Relaxed structures: C2/m CuAl(001) on I4/mmm Hf3Te2(001)

3 cells of CuAl(001) on 5 of Hf3Te2(001), with [130] along [2-10]; the film is strained by −2.5% and −4.5% in the plane and +3.2% along its normal. The learned potential PET-MAD placed the film on the substrate, for up to three pairs of terminations. DFT then relaxed up to 6 Å on each side of the interface, with the rest of the substrate held and the rest of the film rigid, and the same atoms of each slab alone.

The interface (45 Al, 45 Cu, 30 Hf and 20 Te atoms), relaxed in r2SCAN+rVV10:
140
Lattice="3.6801 7.3601 0 -7.3601 3.6801 0 0 0 48" pbc="T T F"
Te -1.835 1.838 7.361
Te -5.515 5.519 7.361
Te -1.835 5.519 7.361
Te 1.845 5.519 7.361
Te -1.835 9.198 7.361
Hf -7.358 3.678 8.683
Hf -3.678 3.678 8.683
Hf 0.002 3.678 8.683
Hf -3.678 7.358 8.683
Hf 0.002 7.358 8.683
Hf -1.838 1.838 10.366
Hf -5.518 5.518 10.366
Hf -1.838 5.518 10.366
Hf 1.842 5.518 10.366
Hf -1.838 9.198 10.366
Hf 0 0 12.066
Hf -3.68 3.68 12.066
Hf 0 3.68 12.066
Hf -3.68 7.36 12.066
Hf 0 7.36 12.066
Te -1.84 1.84 13.381
Te -5.52 5.52 13.381
Te -1.84 5.52 13.381
Te 1.84 5.52 13.381
Te -1.84 9.2 13.381
Te 0 0 16.464
Te -3.68 3.68 16.464
Te 0 3.68 16.464
Te -3.68 7.36 16.464
Te 0 7.36 16.464
Hf -1.84 1.84 17.779
Hf -5.52 5.52 17.779
Hf -1.84 5.52 17.779
Hf 1.84 5.52 17.779
Hf -1.84 9.2 17.779
Hf -7.327 3.674 19.476
Hf -3.711 3.686 19.467
Hf 0.015 3.692 19.471
Hf -0.01 7.348 19.464
Hf -3.679 7.364 19.505
Hf -1.841 1.843 21.098
Hf -5.508 5.522 21.219
Hf -1.856 5.537 21.163
Hf 1.859 5.507 21.179
Hf -1.848 9.209 21.226
Te -0.051 0.027 22.5
Te -3.631 3.67 22.473
Te -0.047 3.66 22.485
Te 0.041 7.38 22.459
Te -3.674 7.362 22.616
Cu -5.628 6.656 24.675
Cu -4.484 2.95 24.797
Cu -1.766 7.963 24.8
Cu -6.645 4.309 24.885
Cu -0.5 4.273 24.941
Cu 0.444 6.631 24.873
Al -2.444 3.595 26.151
Al -4.83 4.913 26.248
Al -3.645 7.32 26.192
Al 2.451 7.356 26.153
Al 1.35 4.868 26.259
Al 0.032 8.561 26.293
Al -2.481 9.782 26.528
Al 0.008 2.405 26.573
Al -1.251 6.054 26.551
Cu -1.955 1.757 27.903
Cu -4.124 3.08 27.923
Cu -3.18 5.435 27.885
Cu 0.793 6.758 27.929
Cu -4.394 9.123 27.89
Cu -5.336 6.757 27.956
Al -1.98 3.794 29.226
Cu -1.208 6.092 29.248
Al -3.194 7.477 29.249
Al 2.932 7.479 29.234
Cu 0.016 2.417 29.275
Al -5.354 4.709 29.256
Al 0.782 4.714 29.251
Al -0.443 8.392 29.255
Cu -2.435 9.777 29.257
Cu -2.014 1.744 30.58
Cu -3.241 5.424 30.58
Cu -4.468 9.104 30.58
Cu -4.143 3.067 30.66
Cu -5.37 6.747 30.66
Cu 0.764 6.747 30.66
Al 0.05 2.439 31.915
Al -1.176 6.119 31.915
Al -2.403 9.799 31.915
Al -2.409 3.653 32.156
Al -3.636 7.333 32.156
Al 2.498 7.333 32.156
Al -4.866 4.866 32.393
Al 1.267 4.866 32.393
Al 0.041 8.546 32.393
Cu -6.805 4.238 33.649
Cu -0.672 4.238 33.649
Cu -1.898 7.918 33.649
Cu -1.573 1.881 33.727
Cu -2.8 5.561 33.727
Cu -4.027 9.241 33.727
Al 0.553 2.594 35.032
Cu -4.825 4.889 35.048
Cu 1.308 4.889 35.048
Al -0.673 6.274 35.032
Cu 0.082 8.569 35.048
Al -1.9 9.954 35.032
Al -2.848 3.506 35.065
Al -4.075 7.187 35.065
Al 2.059 7.187 35.065
Cu -1.611 1.874 36.414
Cu -6.852 4.215 36.366
Cu -0.718 4.215 36.366
Cu -2.837 5.554 36.414
Cu -1.945 7.895 36.366
Cu -4.064 9.234 36.414
Al -4.781 4.905 37.654
Al 1.352 4.905 37.654
Al 0.126 8.585 37.654
Al 0.125 2.451 37.914
Al -1.101 6.131 37.914
Al -2.328 9.811 37.914
Al -2.335 3.675 38.168
Al -3.562 7.355 38.168
Al 2.572 7.355 38.168
Cu -4.286 3.025 39.441
Cu -5.512 6.705 39.441
Cu 0.621 6.705 39.441
Cu -6.369 4.375 39.506
Cu -0.236 4.375 39.506
Cu -1.462 8.055 39.506
Cu -2.27 3.699 40.731
Al -4.225 5.09 40.673
Al 1.909 5.09 40.673
Cu -3.496 7.379 40.731
Cu 2.637 7.379 40.731
Al 0.682 8.77 40.673
Al -0.294 2.312 40.764
Al -1.521 5.992 40.764
Al -2.748 9.672 40.764

The strained slab of C2/m CuAl(001) alone (45 Al and 45 Cu atoms), relaxed in r2SCAN+rVV10:
90
Lattice="3.6801 7.3601 0 -7.3601 3.6801 0 0 0 30.24" pbc="T T F"
Cu -4.5 2.959 7.106
Cu -5.726 6.638 7.106
Cu 0.407 6.639 7.106
Cu -6.635 4.292 7.192
Cu -0.501 4.292 7.192
Cu -1.728 7.971 7.192
Al -2.449 3.643 8.413
Al -3.675 7.321 8.414
Al 2.458 7.323 8.414
Al -4.817 4.897 8.525
Al 1.319 4.898 8.522
Al 0.091 8.578 8.524
Al -0.032 2.405 8.834
Al -1.258 6.083 8.834
Al -2.485 9.763 8.834
Cu -1.957 1.763 10.174
Cu -4.129 3.082 10.188
Cu -3.183 5.442 10.174
Cu -5.356 6.762 10.187
Cu 0.778 6.762 10.187
Cu -4.41 9.123 10.174
Al -1.974 3.802 11.5
Al -5.344 4.72 11.539
Al 0.789 4.72 11.538
Al -3.201 7.482 11.5
Al 2.932 7.482 11.5
Al -0.438 8.4 11.538
Cu 0.022 2.421 11.559
Cu -1.204 6.101 11.559
Cu -2.431 9.781 11.559
Cu -2.003 1.752 12.859
Cu -4.132 3.075 12.938
Cu -3.23 5.432 12.859
Cu -5.358 6.755 12.938
Cu 0.775 6.755 12.938
Cu -4.456 9.112 12.859
Al 0.062 2.447 14.193
Al -1.165 6.127 14.193
Al -2.392 9.807 14.193
Al -2.398 3.661 14.434
Al -3.625 7.341 14.434
Al 2.509 7.341 14.434
Al -4.855 4.875 14.671
Al 1.279 4.875 14.671
Al 0.052 8.555 14.671
Cu -6.794 4.246 15.927
Cu -0.66 4.246 15.927
Cu -1.887 7.926 15.927
Cu -1.562 1.889 16.005
Cu -2.789 5.569 16.005
Cu -4.015 9.249 16.005
Al 0.565 2.603 17.31
Al -2.837 3.515 17.343
Cu -4.814 4.897 17.326
Cu 1.32 4.897 17.326
Al -0.662 6.283 17.31
Al -4.063 7.195 17.343
Al 2.07 7.195 17.343
Cu 0.093 8.578 17.326
Al -1.889 9.963 17.31
Cu -6.84 4.223 18.645
Cu -0.707 4.223 18.645
Cu -1.934 7.903 18.645
Cu -1.599 1.882 18.692
Cu -2.826 5.562 18.692
Cu -4.053 9.242 18.692
Al -4.77 4.913 19.932
Al 1.364 4.913 19.932
Al 0.137 8.593 19.932
Al 0.137 2.459 20.192
Al -1.09 6.139 20.192
Al -2.317 9.819 20.192
Al -2.324 3.683 20.446
Al -3.55 7.363 20.446
Al 2.583 7.363 20.446
Cu -4.274 3.033 21.719
Cu -5.501 6.713 21.719
Cu 0.632 6.713 21.719
Cu -6.358 4.384 21.784
Cu -0.224 4.384 21.784
Cu -1.451 8.064 21.784
Al -0.283 2.32 23.042
Cu -2.258 3.707 23.01
Al -4.213 5.098 22.951
Al 1.92 5.098 22.951
Al -1.51 6 23.042
Cu -3.485 7.387 23.01
Cu 2.648 7.387 23.01
Al 0.693 8.778 22.951
Al -2.736 9.68 23.042

The interface (45 Al, 45 Cu, 30 Hf and 20 Te atoms), relaxed in r2SCAN+rVV10:
140
Lattice="3.6801 7.3601 0 -7.3601 3.6801 0 0 0 48" pbc="T T F"
Te -1.835 1.838 7.38
Te -5.515 5.519 7.38
Te -1.835 5.519 7.38
Te 1.845 5.519 7.38
Te -1.835 9.198 7.38
Hf -7.358 3.678 8.702
Hf -3.678 3.678 8.702
Hf 0.002 3.678 8.702
Hf -3.678 7.358 8.702
Hf 0.002 7.358 8.702
Hf -1.838 1.838 10.386
Hf -5.518 5.518 10.386
Hf -1.838 5.518 10.386
Hf 1.842 5.518 10.386
Hf -1.838 9.198 10.386
Hf 0 0 12.086
Hf -3.68 3.68 12.086
Hf 0 3.68 12.086
Hf -3.68 7.36 12.086
Hf 0 7.36 12.086
Te -1.84 1.84 13.401
Te -5.52 5.52 13.401
Te -1.84 5.52 13.401
Te 1.84 5.52 13.401
Te -1.84 9.2 13.401
Te 0 0 16.484
Te -3.68 3.68 16.484
Te 0 3.68 16.484
Te -3.68 7.36 16.484
Te 0 7.36 16.484
Hf -1.84 1.84 17.799
Hf -5.52 5.52 17.799
Hf -1.84 5.52 17.799
Hf 1.84 5.52 17.799
Hf -1.84 9.2 17.799
Hf -3.656 3.687 19.487
Hf -0.001 3.676 19.525
Hf -3.7 7.35 19.479
Hf 0.037 7.35 19.492
Hf 3.643 7.372 19.494
Hf -1.837 9.205 21.1
Hf -5.525 5.536 21.192
Hf -1.831 5.509 21.189
Hf -1.835 1.829 21.268
Hf 1.833 5.535 21.264
Te -7.292 3.668 22.51
Te -3.724 3.662 22.495
Te -3.633 7.385 22.469
Te -0.071 7.375 22.508
Te 0.003 3.683 22.612
Cu -2.051 3.037 24.68
Cu 1.908 4.373 24.679
Cu 2.759 6.67 24.798
Cu -4.129 4.376 24.936
Cu -3.383 6.692 24.904
Cu 0.761 8.106 24.855
Al -0.828 1.415 26.055
Al -2.007 5.093 26.088
Al -5.487 6.003 26.108
Al 0.697 5.986 26.082
Al -3.28 8.778 26.101
Al -4.261 2.299 26.161
Cu -6.224 3.704 26.195
Cu -0.075 3.702 26.201
Cu -1.299 7.379 26.192
Cu -2.101 3.032 27.431
Cu -4.236 4.364 27.523
Cu 1.903 4.359 27.519
Cu -3.317 6.712 27.462
Cu 2.812 6.717 27.452
Cu 0.676 8.033 27.519
Al -6.167 3.718 28.771
Al -0.034 3.722 28.764
Al -1.26 7.406 28.77
Al -1.255 1.27 28.986
Al -2.482 4.943 28.991
Al -3.716 8.627 28.998
Al -4.96 6.163 29.248
Al -3.727 2.485 29.253
Al 1.175 6.168 29.251
Cu 0.46 1.847 30.509
Cu -0.766 5.527 30.509
Cu -1.993 9.207 30.509
Cu -1.668 3.171 30.587
Cu -2.895 6.851 30.587
Cu 3.239 6.851 30.587
Al -1.716 1.116 31.925
Cu -3.693 2.499 31.908
Al -5.675 3.884 31.892
Al 0.459 3.884 31.892
Al -2.943 4.796 31.925
Cu -4.92 6.179 31.908
Cu 1.214 6.179 31.908
Al -0.768 7.564 31.892
Al -4.169 8.476 31.925
Cu 0.414 1.83 33.228
Cu -0.813 5.51 33.228
Cu -2.039 9.19 33.228
Cu -1.715 3.153 33.307
Cu -2.941 6.833 33.307
Cu 3.192 6.833 33.307
Al -3.655 2.525 34.563
Al -4.881 6.205 34.563
Al 1.252 6.205 34.563
Al -6.114 3.739 34.803
Al 0.019 3.739 34.803
Al -1.208 7.419 34.803
Al -1.211 1.272 35.041
Al -2.438 4.952 35.041
Al -3.665 8.633 35.041
Cu 0.86 1.974 36.334
Cu -4.379 4.319 36.292
Cu 1.755 4.319 36.292
Cu -0.367 5.654 36.334
Cu 0.528 7.999 36.292
Cu -1.593 9.334 36.334
Cu -1.158 1.3 37.628
Cu -2.385 4.98 37.628
Cu -3.612 8.66 37.628
Al -3.141 2.685 37.689
Al -6.542 3.596 37.707
Al -0.408 3.596 37.707
Al -4.368 6.365 37.689
Al 1.765 6.365 37.689
Al -1.635 7.276 37.707
Cu -4.408 4.306 39.017
Cu 1.725 4.306 39.017
Cu 0.498 7.986 39.017
Cu 0.849 1.97 39.051
Cu -0.378 5.65 39.051
Cu -1.604 9.33 39.051
Al -1.172 1.293 40.225
Al -2.398 4.973 40.225
Al -3.625 8.653 40.225
Al -3.556 2.545 40.742
Al -6.127 3.731 40.74
Al 0.006 3.731 40.74
Al -4.782 6.225 40.742
Al 1.351 6.225 40.742
Al -1.22 7.411 40.74

The strained slab of C2/m CuAl(001) alone (45 Al and 45 Cu atoms), relaxed in r2SCAN+rVV10:
90
Lattice="3.6801 7.3601 0 -7.3601 3.6801 0 0 0 30.24" pbc="T T F"
Cu -2.161 3.014 7.149
Cu -3.388 6.694 7.149
Cu 2.746 6.694 7.149
Cu -4.136 4.4 7.165
Cu 1.998 4.4 7.165
Cu 0.771 8.081 7.165
Al -0.803 1.422 8.343
Al -2.03 5.102 8.343
Al -3.257 8.782 8.343
Al -4.244 2.32 8.366
Al -5.471 6 8.366
Al 0.662 6 8.366
Cu -6.212 3.708 8.522
Cu -0.078 3.708 8.522
Cu -1.305 7.388 8.522
Cu -2.087 3.038 9.794
Cu -4.222 4.371 9.848
Cu 1.911 4.371 9.848
Cu -3.313 6.718 9.794
Cu 2.82 6.718 9.794
Cu 0.684 8.051 9.848
Al -6.152 3.729 11.091
Al -0.019 3.729 11.091
Al -1.246 7.409 11.091
Al -1.239 1.276 11.308
Al -2.466 4.956 11.308
Al -3.693 8.636 11.308
Al -3.721 2.494 11.57
Al -4.948 6.174 11.57
Al 1.185 6.174 11.57
Cu 0.477 1.856 12.826
Cu -0.75 5.536 12.826
Cu -1.977 9.216 12.826
Cu -1.652 3.179 12.904
Cu -2.878 6.859 12.904
Cu 3.255 6.859 12.904
Al -1.7 1.124 14.242
Cu -3.677 2.507 14.225
Al -5.658 3.892 14.209
Al 0.475 3.892 14.209
Al -2.926 4.804 14.242
Cu -4.903 6.187 14.225
Cu 1.23 6.187 14.225
Al -0.752 7.572 14.209
Al -4.153 8.484 14.242
Cu 0.43 1.838 15.545
Cu -0.796 5.518 15.545
Cu -2.023 9.198 15.545
Cu -1.698 3.161 15.624
Cu -2.925 6.841 15.624
Cu 3.208 6.841 15.624
Al -3.638 2.533 16.88
Al -4.865 6.213 16.88
Al 1.268 6.213 16.88
Al -6.098 3.747 17.12
Al 0.035 3.747 17.12
Al -1.191 7.427 17.12
Al -1.195 1.281 17.358
Al -2.421 4.961 17.358
Al -3.648 8.641 17.358
Cu -4.362 4.328 18.609
Cu 1.771 4.328 18.609
Cu 0.545 8.008 18.609
Cu 0.876 1.982 18.651
Cu -0.35 5.662 18.651
Cu -1.577 9.343 18.651
Cu -1.142 1.308 19.945
Cu -2.369 4.988 19.945
Cu -3.595 8.668 19.945
Al -3.125 2.693 20.006
Al -6.525 3.604 20.024
Al -0.392 3.604 20.024
Al -4.352 6.373 20.006
Al 1.782 6.373 20.006
Al -1.618 7.284 20.024
Cu -4.392 4.314 21.335
Cu 1.742 4.314 21.335
Cu 0.515 7.994 21.335
Cu 0.866 1.978 21.368
Cu -0.361 5.658 21.368
Cu -1.588 9.338 21.368
Al -1.156 1.301 22.542
Al -2.382 4.981 22.542
Al -3.609 8.661 22.542
Al -3.539 2.553 23.059
Al -6.111 3.739 23.057
Al 0.023 3.739 23.057
Al -4.766 6.233 23.059
Al 1.367 6.233 23.059
Al -1.204 7.419 23.057

The interface (45 Al, 45 Cu, 30 Hf and 20 Te atoms), relaxed in r2SCAN+rVV10:
140
Lattice="3.6801 7.3601 0 -7.3601 3.6801 0 0 0 48" pbc="T T F"
Te -1.835 1.838 7.181
Te -5.515 5.519 7.181
Te -1.835 5.519 7.181
Te 1.845 5.519 7.181
Te -1.835 9.198 7.181
Hf -7.358 3.678 8.503
Hf -3.678 3.678 8.503
Hf 0.002 3.678 8.503
Hf -3.678 7.358 8.503
Hf 0.002 7.358 8.503
Hf -1.838 1.838 10.187
Hf -5.518 5.518 10.187
Hf -1.838 5.518 10.187
Hf 1.842 5.518 10.187
Hf -1.838 9.198 10.187
Hf 0 0 11.887
Hf -3.68 3.68 11.887
Hf 0 3.68 11.887
Hf -3.68 7.36 11.887
Hf 0 7.36 11.887
Te -1.84 1.84 13.202
Te -5.52 5.52 13.202
Te -1.84 5.52 13.202
Te 1.84 5.52 13.202
Te -1.84 9.2 13.202
Te 0 0 16.285
Te -3.68 3.68 16.285
Te 0 3.68 16.285
Te -3.68 7.36 16.285
Te 0 7.36 16.285
Hf -1.84 1.84 17.6
Hf -5.52 5.52 17.6
Hf -1.84 5.52 17.6
Hf 1.84 5.52 17.6
Hf -1.84 9.2 17.6
Hf -3.683 3.695 19.307
Hf -0.012 3.673 19.299
Hf -3.677 7.365 19.296
Hf 0.01 7.352 19.313
Hf -3.679 11.037 19.283
Hf -1.853 1.846 20.997
Hf -5.523 5.534 20.98
Hf -1.839 5.519 20.981
Hf 1.839 5.503 20.975
Hf -1.824 9.188 20.991
Te -0.012 3.643 22.337
Te -3.674 7.389 22.321
Te -3.675 11.034 22.293
Te -3.723 3.702 22.356
Te 0.046 7.338 22.366
Al -1.964 1.318 25.01
Al -3.18 4.96 25.022
Al -4.422 8.662 25.048
Cu -3.612 10.974 25.031
Al 0.859 2.232 25.131
Cu -1.136 3.615 25.083
Al -0.37 5.944 25.078
Cu -2.399 7.282 25.11
Al -1.609 9.581 25.1
Cu -3.165 2.937 26.324
Cu -4.4 6.608 26.318
Cu 1.733 6.635 26.301
Cu -5.289 4.263 26.388
Cu 0.843 4.292 26.386
Cu -0.389 7.963 26.405
Al -7.243 3.623 27.627
Al -1.098 3.626 27.646
Al -2.334 7.312 27.658
Al -2.323 1.18 27.906
Al -3.551 4.853 27.905
Al -4.792 8.539 27.913
Al -4.789 2.398 28.167
Al -6.012 6.077 28.164
Al 0.121 6.087 28.163
Cu -0.589 1.756 29.421
Cu -1.817 5.435 29.423
Cu -3.05 9.117 29.423
Cu -2.731 3.089 29.489
Cu -3.96 6.766 29.485
Cu 2.179 6.773 29.493
Cu -4.754 2.412 30.81
Al -6.736 3.797 30.793
Al -0.603 3.797 30.793
Al -4.004 4.709 30.826
Al 2.13 4.709 30.826
Cu -5.981 6.092 30.81
Cu 0.152 6.092 30.81
Al -1.829 7.477 30.793
Al 0.903 8.389 30.826
Cu -0.647 1.743 32.129
Cu -1.874 5.423 32.129
Cu -3.1 9.103 32.129
Cu -2.776 3.066 32.209
Cu -4.002 6.746 32.209
Cu 2.131 6.746 32.209
Al -4.716 2.438 33.464
Al -5.943 6.118 33.464
Al 0.191 6.118 33.464
Al -7.176 3.652 33.705
Al -1.042 3.652 33.705
Al -2.269 7.332 33.705
Al -2.272 1.185 33.943
Al -3.499 4.865 33.943
Al -4.726 8.545 33.943
Cu -5.438 4.237 35.198
Cu 0.695 4.237 35.198
Cu -0.531 7.917 35.198
Cu -0.206 1.88 35.276
Cu -1.433 5.56 35.276
Cu -2.66 9.24 35.276
Cu -2.233 1.208 36.565
Al -4.201 2.6 36.564
Al -1.488 3.502 36.608
Cu -3.459 4.888 36.565
Al -5.428 6.28 36.564
Al 0.705 6.28 36.564
Al -2.714 7.182 36.608
Al 3.419 7.182 36.608
Cu -4.686 8.569 36.565
Cu -0.242 1.873 37.919
Cu -5.465 4.22 37.894
Cu 0.668 4.22 37.894
Cu -1.469 5.553 37.919
Cu -0.558 7.9 37.894
Cu -2.696 9.233 37.919
Al -2.171 1.23 39.236
Al -3.398 4.91 39.236
Al -4.624 8.59 39.236
Al -4.744 2.417 39.542
Al -5.971 6.097 39.542
Al 0.163 6.097 39.542
Al -7.122 3.667 39.673
Al -0.989 3.667 39.673
Al -2.215 7.347 39.673
Cu -2.922 3.025 40.863
Cu -5.077 4.349 40.938
Cu 1.056 4.349 40.938
Cu -4.149 6.705 40.863
Cu 1.985 6.705 40.863
Cu -0.17 8.029 40.938

The strained slab of C2/m CuAl(001) alone (45 Al and 45 Cu atoms), relaxed in r2SCAN+rVV10:
90
Lattice="3.6801 7.3601 0 -7.3601 3.6801 0 0 0 30.24" pbc="T T F"
Al -1.894 1.321 7.171
Cu -1.152 3.612 7.192
Al -3.12 5.001 7.172
Cu -2.379 7.292 7.192
Al -4.347 8.681 7.172
Cu -3.606 10.972 7.192
Al 0.8 2.219 7.275
Al -0.426 5.899 7.275
Al -1.653 9.579 7.275
Cu -3.171 2.939 8.392
Cu -4.397 6.619 8.392
Cu 1.736 6.619 8.392
Cu -5.272 4.284 8.475
Cu 0.862 4.284 8.475
Cu -0.365 7.963 8.475
Al -7.221 3.633 9.737
Al -1.087 3.634 9.737
Al -2.314 7.314 9.737
Al -2.313 1.181 10.004
Al -3.541 4.861 10.004
Al -4.767 8.541 10.004
Al -4.769 2.406 10.271
Al -5.996 6.087 10.271
Al 0.138 6.087 10.271
Cu -0.575 1.76 11.517
Cu -1.802 5.44 11.517
Cu -3.029 9.12 11.517
Cu -2.714 3.092 11.581
Cu -3.941 6.772 11.581
Cu 2.193 6.772 11.581
Cu -4.738 2.415 12.914
Al -6.72 3.8 12.898
Al -0.586 3.8 12.898
Al -3.988 4.712 12.931
Al 2.146 4.712 12.931
Cu -5.965 6.095 12.914
Cu 0.169 6.095 12.914
Al -1.813 7.48 12.898
Al 0.919 8.392 12.931
Cu -0.631 1.746 14.234
Cu -1.858 5.426 14.234
Cu -3.084 9.106 14.234
Cu -2.76 3.069 14.313
Cu -3.986 6.749 14.313
Cu 2.147 6.749 14.313
Al -4.7 2.441 15.569
Al -5.926 6.121 15.569
Al 0.207 6.121 15.569
Al -7.16 3.655 15.809
Al -1.026 3.655 15.809
Al -2.253 7.335 15.809
Al -2.256 1.188 16.047
Al -3.483 4.869 16.047
Al -4.71 8.549 16.047
Cu -5.422 4.24 17.302
Cu 0.711 4.24 17.302
Cu -0.515 7.92 17.302
Cu -0.19 1.883 17.38
Cu -1.417 5.563 17.38
Cu -2.643 9.243 17.38
Cu -2.217 1.212 18.67
Al -4.185 2.603 18.669
Al -1.471 3.505 18.713
Cu -3.443 4.892 18.67
Al -5.412 6.283 18.669
Al 0.722 6.283 18.669
Al -2.698 7.185 18.713
Al 3.435 7.185 18.713
Cu -4.67 8.572 18.67
Cu -0.226 1.876 20.024
Cu -5.449 4.223 19.999
Cu 0.684 4.223 19.999
Cu -1.453 5.556 20.024
Cu -0.542 7.903 19.999
Cu -2.679 9.236 20.024
Al -2.155 1.233 21.341
Al -3.382 4.913 21.341
Al -4.608 8.593 21.341
Al -4.728 2.42 21.646
Al -5.955 6.1 21.646
Al 0.179 6.1 21.646
Al -7.106 3.67 21.777
Al -0.973 3.67 21.777
Al -2.199 7.35 21.777
Cu -2.906 3.028 22.968
Cu -5.061 4.352 23.043
Cu 1.073 4.352 23.043
Cu -4.133 6.708 22.968
Cu 2.001 6.708 22.968
Cu -0.154 8.032 23.043
